Crystal record: MgIn3O (Pm-3m)

MgIn3O was derived from MgSc3O (Pm-3m; itself a constructed crystal) by replacing Sc by In.

How was it computed?
Structure relaxed by r2SCAN in our DFT code. Relaxed separately: the hybrid HSE06 (our DFT code), the machine-learned potential MACE-MPA-0 and TM (VASP).

Computing times, on virtual CPUs of a shared AMD EPYC server
Method | k-points | One run
r2SCAN (our DFT code) | 9×9×9 | 25 s on 1 CPU
r2SCAN (VASP) | 9×9×9 | not given
r2SCAN+rVV10 (our DFT code) | 9×9×9 | 17 s on 1 CPU
TM (VASP) | 9×9×9 | not given
HSE06 (our DFT code) | 7×7×7 | 48 s on 4 CPUs
MACE-MPA-0 | n/a | under 1 s on 1 CPU
One run is the wall time to compute the 5-atom cell from scratch, at fixed geometry with those k-points, plus any analysis of its bands, orbitals and charges, which differs between methods.

A machine-learned potential finds that this structure, once disturbed, distorts and gains at least 389 meV per atom. HSE06 tends to make a metal's bands too wide and its moments too large, so a GGA is often nearer to measurement. TM is Tao and Mo's meta-GGA, which comes from an expansion of the density matrix. The density of states is a broadened average over interpolated bands, and can be 20% or more from the value at the Fermi level itself.

Where are the atoms?
The crystal is cubic (Pm-3m). Its primitive cell in extended XYZ format, in Å:
5
Lattice="3.3939 0 3.3939 3.3939 0 -3.3939 0 4.7997 0" pbc="T T T"
O 3.394 2.4 0
Mg 0 0 0
In 1.697 2.4 -1.697
In 1.697 2.4 1.697
In 3.394 0 0

What does the calculation predict?
Property | r2SCAN | HSE06 | MACE-MPA-0 | TM
Formation energy (eV/atom) | −0.230 | −0.141 | −0.348 | −0.240
Volume per atom (Å³) | 22.11 | 22.47 | 20.31 | 21.60
Bulk modulus (GPa) | n/a | n/a | 23 | n/a
Density of states at E_F (states/eV per atom) | 0.42 | 0.32 | n/a | 0.47
Highest phonon at Γ (cm⁻¹) | 136 | 129 | 219 | n/a

It has no band gap in r2SCAN. It has none in HSE06 either.

What is known of its stability?
At 0 K, r2SCAN finds it unstable, with imaginary vibration at the zone centre (down to 126i cm⁻¹).